Relaxed crystal structures

Bi2PtO2 (I4/mmm), relaxed in r2SCAN+rVV10:
{"group": "I4/mmm", "cell": {"a": 3.752, "c": 12.145}, "sites": [["Pt", "2a", 0, 0, 0], ["O", "4d", 0, 0.5, 0.25], ["Bi", "4e", 0, 0, 0.3593]]}

Bi2O2Se (P-3m1), relaxed in r2SCAN+rVV10:
{"group": "P-3m1", "cell": {"a": 3.984, "c": 6.975}, "sites": [["Se", "1a", 0, 0, 0], ["Bi", "2d", "1/3", "2/3", 0.2861], ["O", "2d", "1/3", "2/3", 0.6179]]}

Bi2O2Se (Pnma), relaxed in r2SCAN+rVV10:
{"group": "Pnma", "cell": {"a": 9.883, "b": 3.818, "c": 10.5}, "sites": [["Se", "4c", 0.2699, 0.25, 0.309], ["O", "4c", 0.0447, 0.25, 0.5879], ["O", "4c", 0.0872, 0.25, 0.0469], ["Bi", "4c", 0.5083, 0.25, 0.6453], ["Bi", "4c", 0.3488, 0.25, 0.0263]]}

Bi2O2Se (C2/m), relaxed in r2SCAN+rVV10:
{"group": "C2/m", "cell": {"a": 12.629, "b": 4.03, "c": 9.79, "beta": 126.32}, "sites": [["Bi", "4i", 0.5664, 0, 0.3199], ["Bi", "4i", 0.1726, 0, 0.0733], ["O", "4i", 0.0338, 0, 0.177], ["O", "4i", 0.6478, 0, 0.9411], ["Se", "4i", 0.8146, 0, 0.3803]]}

Bi2O2S (Amm2), relaxed in r2SCAN+rVV10:
{"group": "Amm2", "cell": {"a": 3.921, "b": 3.86, "c": 12.504}, "sites": [["Bi", "2a", 0, 0, 0.105], ["Bi", "2b", 0.5, 0, 0.4028], ["O", "2b", 0.5, 0, -0.0028], ["O", "2a", 0, 0, 0.4902], ["S", "2b", 0.5, 0, 0.7108]]}
